Relaxed structures: GeSb4Se4

In GeSb4Se4, one Ge atom in 4 was replaced by As, In or Pb. All runs used one cell of 36 atoms, in which the atoms and the lattice relaxed.

As substituting for Ge in GeSb4Se4 (P-3m1), 1 in 4, relaxed in r2SCAN+rVV10 (our DFT code):
{"group": "P-3m1", "cell": {"a": 8.198, "c": 16.701}, "sites": [["As", "1a", 0, 0, 0], ["Ge", "3e", 0, 0.5, 0], ["Sb", "2d", "1/3", "2/3", 0.2011], ["Sb", "2d", "1/3", "2/3", 0.5485], ["Sb", "6i", 0.1668, 0.3335, 0.7975], ["Sb", "6i", 0.1668, 0.3336, 0.4523], ["Se", "2c", 0, 0, 0.2932], ["Se", "2d", "1/3", "2/3", 0.9073], ["Se", "6i", 0.0006, 0.5003, 0.2915], ["Se", "6i", 0.1652, 0.3304, 0.0907]]}

As substituting for Ge in GeSb4Se4 (P-3m1), 1 in 4, relaxed in rVV10 (our DFT code):
{"group": "P-3m1", "cell": {"a": 8.411, "c": 16.665}, "sites": [["As", "1a", 0, 0, 0], ["Ge", "3e", 0, 0.5, 0], ["Sb", "2d", "1/3", "2/3", 0.2116], ["Sb", "2d", "1/3", "2/3", 0.5484], ["Sb", "6i", 0.1662, 0.3324, 0.7929], ["Sb", "6i", 0.1666, 0.3331, 0.4514], ["Se", "2c", 0, 0, 0.299], ["Se", "2d", "1/3", "2/3", 0.9049], ["Se", "6i", 0.0006, 0.5003, 0.2988], ["Se", "6i", 0.1636, 0.3272, 0.0928]]}

As substituting for Ge in GeSb4Se4 (P-3m1), 1 in 4, relaxed in SCAN+rVV10 (VASP):
{"group": "P-3m1", "cell": {"a": 8.241, "c": 16.205}, "sites": [["As", "1a", 0, 0, 0], ["Ge", "3e", 0, 0.5, 0], ["Sb", "2d", "1/3", "2/3", 0.207], ["Sb", "2d", "1/3", "2/3", 0.5503], ["Sb", "6i", 0.1667, 0.3334, 0.7929], ["Sb", "6i", 0.1667, 0.3334, 0.4505], ["Se", "2c", 0, 0, 0.3014], ["Se", "2d", "1/3", "2/3", 0.9052], ["Se", "6i", 0.0007, 0.5004, 0.3002], ["Se", "6i", 0.1645, 0.3289, 0.0928]]}

In substituting for Ge in GeSb4Se4 (P-3m1), 1 in 4, relaxed in r2SCAN+rVV10 (our DFT code):
{"group": "P-3m1", "cell": {"a": 8.208, "c": 16.732}, "sites": [["Ge", "3e", 0, 0.5, 0], ["In", "1a", 0, 0, 0], ["Sb", "2d", "1/3", "2/3", 0.1975], ["Sb", "2d", "1/3", "2/3", 0.5482], ["Sb", "6i", 0.1669, 0.3339, 0.4526], ["Sb", "6i", 0.169, 0.3381, 0.7921], ["Se", "2c", 0, 0, 0.2966], ["Se", "2d", "1/3", "2/3", 0.9055], ["Se", "6i", 0.0069, 0.5035, 0.7038], ["Se", "6i", 0.1725, 0.3451, 0.0959]]}

In substituting for Ge in GeSb4Se4 (P-3m1), 1 in 4, relaxed in rVV10 (our DFT code):
{"group": "P-3m1", "cell": {"a": 8.41, "c": 16.778}, "sites": [["Ge", "3e", 0, 0.5, 0], ["In", "1a", 0, 0, 0], ["Sb", "2d", "1/3", "2/3", 0.2009], ["Sb", "2d", "1/3", "2/3", 0.5481], ["Sb", "6i", 0.1667, 0.3334, 0.452], ["Sb", "6i", 0.1692, 0.3383, 0.7876], ["Se", "2c", 0, 0, 0.3018], ["Se", "2d", "1/3", "2/3", 0.9032], ["Se", "6i", 0.0067, 0.5033, 0.6982], ["Se", "6i", 0.1734, 0.3469, 0.0989]]}

In substituting for Ge in GeSb4Se4 (P-3m1), 1 in 4, relaxed in SCAN+rVV10 (VASP):
{"group": "P-3m1", "cell": {"a": 8.229, "c": 16.418}, "sites": [["Ge", "3e", 0, 0.5, 0], ["In", "1a", 0, 0, 0], ["Sb", "2d", "1/3", "2/3", 0.2021], ["Sb", "2d", "1/3", "2/3", 0.5498], ["Sb", "6i", 0.1671, 0.3341, 0.4513], ["Sb", "6i", 0.1687, 0.3375, 0.7887], ["Se", "2c", 0, 0, 0.3028], ["Se", "2d", "1/3", "2/3", 0.9041], ["Se", "6i", 0.0059, 0.503, 0.6972], ["Se", "6i", 0.1721, 0.3442, 0.0981]]}

Pb substituting for Ge in GeSb4Se4 (P-3m1), 1 in 4, relaxed in r2SCAN+rVV10 (our DFT code) (doubtful):
{"group": "P-3m1", "cell": {"a": 8.22, "c": 16.912}, "sites": [["Ge", "3e", 0, 0.5, 0], ["Pb", "1a", 0, 0, 0], ["Sb", "2d", "1/3", "2/3", 0.2051], ["Sb", "2d", "1/3", "2/3", 0.5462], ["Sb", "6i", 0.1662, 0.3325, 0.4524], ["Sb", "6i", 0.1685, 0.3369, 0.7946], ["Se", "2c", 0, 0, 0.2927], ["Se", "2d", "1/3", "2/3", 0.9069], ["Se", "6i", 0.0068, 0.5034, 0.7054], ["Se", "6i", 0.1751, 0.3503, 0.097]]}

Pb substituting for Ge in GeSb4Se4 (P-3m1), 1 in 4, relaxed in rVV10 (our DFT code):
{"group": "P-3m1", "cell": {"a": 8.422, "c": 16.835}, "sites": [["Ge", "3e", 0, 0.5, 0], ["Pb", "1a", 0, 0, 0], ["Sb", "2d", "1/3", "2/3", 0.2102], ["Sb", "2d", "1/3", "2/3", 0.5469], ["Sb", "6i", 0.1662, 0.3325, 0.4517], ["Sb", "6i", 0.1682, 0.3364, 0.7898], ["Se", "2c", 0, 0, 0.2994], ["Se", "2d", "1/3", "2/3", 0.9041], ["Se", "6i", 0.0054, 0.5027, 0.6987], ["Se", "6i", 0.1744, 0.3488, 0.0997]]}

Pb substituting for Ge in GeSb4Se4 (P-3m1), 1 in 4, relaxed in SCAN+rVV10 (VASP):
{"group": "P-3m1", "cell": {"a": 8.255, "c": 16.482}, "sites": [["Ge", "3e", 0, 0.5, 0], ["Pb", "1a", 0, 0, 0], ["Sb", "2d", "1/3", "2/3", 0.211], ["Sb", "2d", "1/3", "2/3", 0.548], ["Sb", "6i", 0.1664, 0.3327, 0.451], ["Sb", "6i", 0.1681, 0.3362, 0.7909], ["Se", "2c", 0, 0, 0.2998], ["Se", "2d", "1/3", "2/3", 0.905], ["Se", "6i", 0.0062, 0.5031, 0.698], ["Se", "6i", 0.1747, 0.3494, 0.0992]]}
